Relaxed surfaces of Zr4AlGe7 (I-4m2)

Miller indices refer to the conventional cell with roughly a = 3.9 Å, c = 29.9 Å. A slab's termination, or an adsorbate's site, needn't be the most stable one. Unless it was free, the lattice is the bulk crystal's, which may come from another functional.

A (001) slab with H added as an adsorbate (4 Al, 28 Ge, 1 H and 16 Zr atoms), relaxed in RPBE with the first 24 atoms held:
49
Lattice="7.7098 0 0 0 7.7098 0 0 0 28.2422" pbc="T T F"
Ge 1.927 0 6.329
Ge 5.782 0 6.329
Ge 1.927 3.855 6.329
Ge 5.782 3.855 6.329
Zr 0 1.927 6.758
Zr 3.855 1.927 6.758
Zr 0 5.782 6.758
Zr 3.855 5.782 6.758
Al 0 0 9.007
Al 3.855 0 9.007
Ge 1.927 1.927 9.009
Ge 5.782 1.927 9.009
Al 0 3.855 9.007
Al 3.855 3.855 9.007
Ge 1.927 5.782 9.009
Ge 5.782 5.782 9.009
Zr 1.927 0 11.276
Zr 5.782 0 11.276
Zr 1.927 3.855 11.276
Zr 5.782 3.855 11.276
Ge 0 1.927 11.792
Ge 3.855 1.927 11.792
Ge 0 5.782 11.792
Ge 3.855 5.782 11.792
Ge 1.928 1.928 13.677
Ge 5.783 1.928 13.683
Ge 1.928 5.782 13.682
Ge 5.784 5.783 13.672
Zr 0 -0.001 14.372
Zr 3.859 3.856 14.361
Zr 7.709 3.855 14.375
Zr 3.855 7.707 14.376
Ge 1.924 0.009 16.586
Ge 0.007 1.926 16.581
Ge 3.849 1.927 16.564
Ge 1.929 3.847 16.567
Ge 5.778 3.849 16.573
Ge 3.848 5.779 16.574
Ge 7.708 5.78 16.58
Ge 5.783 7.705 16.582
Zr 5.787 1.968 18.747
Zr 1.97 5.789 18.748
Zr 1.953 1.953 18.789
Zr 5.833 5.827 18.838
Ge 3.861 0.038 19.344
Ge 0.04 3.858 19.342
Ge 3.885 3.883 19.368
Ge 7.695 7.697 19.518
H 6.714 6.709 20.568

A (001) slab with H added as an adsorbate (4 Al, 28 Ge, 1 H and 16 Zr atoms), relaxed in RPBE with the first 24 atoms held:
49
Lattice="7.7098 0 0 0 7.7098 0 0 0 28.2422" pbc="T T F"
Ge 0 0 6.364
Ge 3.855 0 6.364
Ge 0 3.855 6.364
Ge 3.855 3.855 6.364
Zr 1.927 1.927 6.953
Zr 5.782 1.927 6.953
Zr 1.927 5.782 6.953
Zr 5.782 5.782 6.953
Ge 1.927 0 9.156
Ge 5.782 0 9.156
Ge 0 1.927 9.159
Ge 3.855 1.927 9.159
Ge 1.927 3.855 9.156
Ge 5.782 3.855 9.156
Ge 0 5.782 9.159
Ge 3.855 5.782 9.159
Zr 0 0 11.358
Zr 3.855 0 11.358
Zr 0 3.855 11.358
Zr 3.855 3.855 11.358
Ge 1.927 1.927 12.066
Ge 5.782 1.927 12.066
Ge 1.927 5.782 12.066
Ge 5.782 5.782 12.066
Ge 0 1.927 13.944
Ge 3.853 1.93 13.96
Ge -0.001 5.785 13.959
Ge 3.854 5.784 13.954
Zr 5.785 3.854 14.446
Zr 1.924 0.004 14.455
Zr 5.78 0.003 14.454
Zr 1.924 3.858 14.456
Al 7.705 0.019 16.732
Ge 1.937 1.944 16.731
Ge 5.758 1.93 16.721
Al 3.85 3.878 16.718
Al 7.706 3.85 16.72
Ge 1.92 5.792 16.744
Ge 5.783 5.791 16.718
Al 3.857 7.703 16.726
Zr 3.878 1.943 18.941
Zr 7.699 5.74 18.944
Zr 0.024 1.925 19.035
Zr 3.855 5.774 18.981
Ge 5.789 3.848 19.42
Ge 1.948 3.859 19.423
Ge 5.766 7.695 19.352
Ge 1.895 0.034 19.531
H 0.823 0.936 20.658

A (001) slab with H added as an adsorbate (4 Al, 28 Ge, 1 H and 16 Zr atoms), relaxed in RPBE with the first 24 atoms held:
49
Lattice="7.7098 0 0 0 7.7098 0 0 0 28.2422" pbc="T T F"
Ge 0 0 6.364
Ge 3.855 0 6.364
Ge 0 3.855 6.364
Ge 3.855 3.855 6.364
Zr 1.927 1.927 6.953
Zr 5.782 1.927 6.953
Zr 1.927 5.782 6.953
Zr 5.782 5.782 6.953
Ge 1.927 0 9.156
Ge 5.782 0 9.156
Ge 0 1.927 9.159
Ge 3.855 1.927 9.159
Ge 1.927 3.855 9.156
Ge 5.782 3.855 9.156
Ge 0 5.782 9.159
Ge 3.855 5.782 9.159
Zr 0 0 11.358
Zr 3.855 0 11.358
Zr 0 3.855 11.358
Zr 3.855 3.855 11.358
Ge 1.927 1.927 12.066
Ge 5.782 1.927 12.066
Ge 1.927 5.782 12.066
Ge 5.782 5.782 12.066
Ge 3.852 1.93 13.947
Ge 7.706 1.925 13.948
Ge 3.852 5.78 13.947
Ge 7.706 5.785 13.948
Zr 1.923 0 14.461
Zr 5.778 0 14.463
Zr 1.919 3.855 14.462
Zr 5.784 3.855 14.463
Al 0.002 0 16.73
Al 3.852 0 16.725
Ge 1.927 1.936 16.723
Ge 5.776 1.929 16.723
Al 3.851 3.855 16.717
Al 7.707 3.855 16.74
Ge 1.927 5.774 16.723
Ge 5.776 5.781 16.723
Zr 7.7 1.901 18.997
Zr 3.843 1.973 18.962
Zr 3.843 5.737 18.962
Zr 7.7 5.809 18.997
Ge 5.698 0 19.31
Ge 1.992 0 19.371
Ge 1.885 3.855 19.445
Ge 5.809 3.855 19.451
H 0.253 0 20.133

A (001) slab with H added as an adsorbate (4 Al, 28 Ge, 1 H and 16 Zr atoms), relaxed in RPBE with the first 24 atoms held:
49
Lattice="7.7098 0 0 0 7.7098 0 0 0 28.2422" pbc="T T F"
Ge 0 0 6.364
Ge 3.855 0 6.364
Ge 0 3.855 6.364
Ge 3.855 3.855 6.364
Zr 1.927 1.927 6.953
Zr 5.782 1.927 6.953
Zr 1.927 5.782 6.953
Zr 5.782 5.782 6.953
Ge 1.927 0 9.156
Ge 5.782 0 9.156
Ge 0 1.927 9.159
Ge 3.855 1.927 9.159
Ge 1.927 3.855 9.156
Ge 5.782 3.855 9.156
Ge 0 5.782 9.159
Ge 3.855 5.782 9.159
Zr 0 0 11.358
Zr 3.855 0 11.358
Zr 0 3.855 11.358
Zr 3.855 3.855 11.358
Ge 1.927 1.927 12.066
Ge 5.782 1.927 12.066
Ge 1.927 5.782 12.066
Ge 5.782 5.782 12.066
Ge 0.001 1.929 13.962
Ge 3.853 1.929 13.962
Ge 0.001 5.781 13.962
Ge 3.853 5.781 13.962
Zr 1.927 0 14.439
Zr 5.782 0 14.44
Zr 5.782 3.855 14.422
Zr 1.927 3.855 14.462
Al 3.874 0 16.724
Al 7.691 0 16.724
Ge 1.927 1.911 16.75
Ge 5.782 1.943 16.714
Al 0 3.855 16.724
Al 3.855 3.855 16.724
Ge 1.927 5.799 16.75
Ge 5.782 5.767 16.714
Zr 0.011 1.913 18.97
Zr 3.844 1.913 18.97
Zr 0.011 5.797 18.97
Zr 3.844 5.797 18.97
Ge 5.782 0 19.295
Ge 1.927 3.855 19.354
Ge 5.782 3.855 19.392
Ge 1.927 0 19.976
H 1.927 0 21.571

A (001) slab (4 Al, 28 Ge and 16 Zr atoms), relaxed in RPBE with the first 24 atoms held:
48
Lattice="7.7098 0 0 0 7.7098 0 0 0 28.2422" pbc="T T F"
Ge 1.927 0 6.329
Ge 5.782 0 6.329
Ge 1.927 3.855 6.329
Ge 5.782 3.855 6.329
Zr 0 1.927 6.758
Zr 3.855 1.927 6.758
Zr 0 5.782 6.758
Zr 3.855 5.782 6.758
Al 0 0 9.007
Al 3.855 0 9.007
Ge 1.927 1.927 9.009
Ge 5.782 1.927 9.009
Al 0 3.855 9.007
Al 3.855 3.855 9.007
Ge 1.927 5.782 9.009
Ge 5.782 5.782 9.009
Zr 1.927 0 11.276
Zr 5.782 0 11.276
Zr 1.927 3.855 11.276
Zr 5.782 3.855 11.276
Ge 0 1.927 11.792
Ge 3.855 1.927 11.792
Ge 0 5.782 11.792
Ge 3.855 5.782 11.792
Ge 1.929 1.935 13.68
Ge 5.783 1.933 13.677
Ge 1.927 5.788 13.677
Ge 5.785 5.791 13.68
Zr 0.002 0.007 14.372
Zr 3.856 0.006 14.37
Zr 0.001 3.861 14.37
Zr 3.858 3.863 14.37
Ge 1.933 0.005 16.578
Ge 5.785 0.005 16.577
Ge 0.003 1.938 16.574
Ge 3.857 1.937 16.571
Ge 1.933 3.862 16.576
Ge 5.785 3.862 16.578
Ge 0.002 5.789 16.573
Ge 3.858 5.789 16.575
Zr 1.934 1.936 18.778
Zr 5.785 1.935 18.779
Zr 1.933 5.789 18.779
Zr 5.788 5.791 18.781
Ge 0.007 0.011 19.369
Ge 3.859 0.006 19.37
Ge 0.003 3.861 19.37
Ge 3.86 3.864 19.377

A (001) slab with OH added as an adsorbate (4 Al, 28 Ge, 1 H, 1 O and 16 Zr atoms), relaxed in RPBE with the first 24 atoms held:
50
Lattice="7.7098 0 0 0 7.7098 0 0 0 28.2422" pbc="T T F"
Ge 0 0 6.364
Ge 3.855 0 6.364
Ge 0 3.855 6.364
Ge 3.855 3.855 6.364
Zr 1.927 1.927 6.953
Zr 5.782 1.927 6.953
Zr 1.927 5.782 6.953
Zr 5.782 5.782 6.953
Ge 1.927 0 9.156
Ge 5.782 0 9.156
Ge 0 1.927 9.159
Ge 3.855 1.927 9.159
Ge 1.927 3.855 9.156
Ge 5.782 3.855 9.156
Ge 0 5.782 9.159
Ge 3.855 5.782 9.159
Zr 0 0 11.358
Zr 3.855 0 11.358
Zr 0 3.855 11.358
Zr 3.855 3.855 11.358
Ge 1.927 1.927 12.066
Ge 5.782 1.927 12.066
Ge 1.927 5.782 12.066
Ge 5.782 5.782 12.066
Ge 0 1.927 13.949
Ge 3.854 5.782 13.941
Ge 3.853 1.927 13.964
Ge 0 5.782 13.974
Zr 1.933 3.86 14.454
Zr 5.775 3.86 14.45
Zr 1.933 7.704 14.454
Zr 5.775 7.704 14.452
Al 7.708 0.011 16.706
Ge 1.939 1.928 16.704
Ge 5.764 1.927 16.702
Al 7.708 3.845 16.705
Ge 1.913 5.783 16.744
Ge 5.803 5.781 16.724
Al 3.856 3.883 16.755
Al 3.854 7.68 16.756
Zr 3.843 1.928 18.945
Zr 7.695 1.928 18.922
Zr 7.693 5.782 18.961
Ge 1.88 0.027 19.383
Ge 5.795 0.023 19.372
Ge 1.88 3.83 19.378
Ge 5.795 3.833 19.38
Zr 3.83 5.784 19.391
O 3.823 5.786 21.377
H 3.174 5.874 22.087

A (001) slab with OH added as an adsorbate (4 Al, 28 Ge, 1 H, 1 O and 16 Zr atoms), relaxed in RPBE with the first 24 atoms held:
50
Lattice="7.7098 0 0 0 7.7098 0 0 0 28.2422" pbc="T T F"
Ge 1.927 0 6.329
Ge 5.782 0 6.329
Ge 1.927 3.855 6.329
Ge 5.782 3.855 6.329
Zr 0 1.927 6.758
Zr 3.855 1.927 6.758
Zr 0 5.782 6.758
Zr 3.855 5.782 6.758
Al 0 0 9.007
Al 3.855 0 9.007
Ge 1.927 1.927 9.009
Ge 5.782 1.927 9.009
Al 0 3.855 9.007
Al 3.855 3.855 9.007
Ge 1.927 5.782 9.009
Ge 5.782 5.782 9.009
Zr 1.927 0 11.276
Zr 5.782 0 11.276
Zr 1.927 3.855 11.276
Zr 5.782 3.855 11.276
Ge 0 1.927 11.792
Ge 3.855 1.927 11.792
Ge 0 5.782 11.792
Ge 3.855 5.782 11.792
Ge 1.926 1.929 13.677
Ge 5.781 1.927 13.684
Ge 1.926 5.781 13.685
Ge 5.781 5.785 13.681
Zr 0 0.001 14.375
Zr 3.851 0.001 14.357
Zr 0 3.854 14.373
Zr 3.855 3.854 14.373
Ge 5.777 -0.001 16.562
Ge 0.012 1.923 16.585
Ge 3.851 1.928 16.584
Ge 1.928 3.844 16.588
Ge 5.786 3.861 16.584
Ge 3.855 5.784 16.556
Ge 7.703 5.781 16.582
Ge 1.933 7.709 16.579
Zr 5.746 1.95 18.748
Zr 1.909 5.818 18.749
Zr 5.744 5.817 18.785
Zr 1.9 1.947 18.863
Ge 7.657 0.012 19.325
Ge 3.842 3.906 19.34
Ge 3.832 0.017 19.362
Ge 0.001 3.846 19.551
O 0.999 2.743 20.937
H 1.64 3.314 21.401
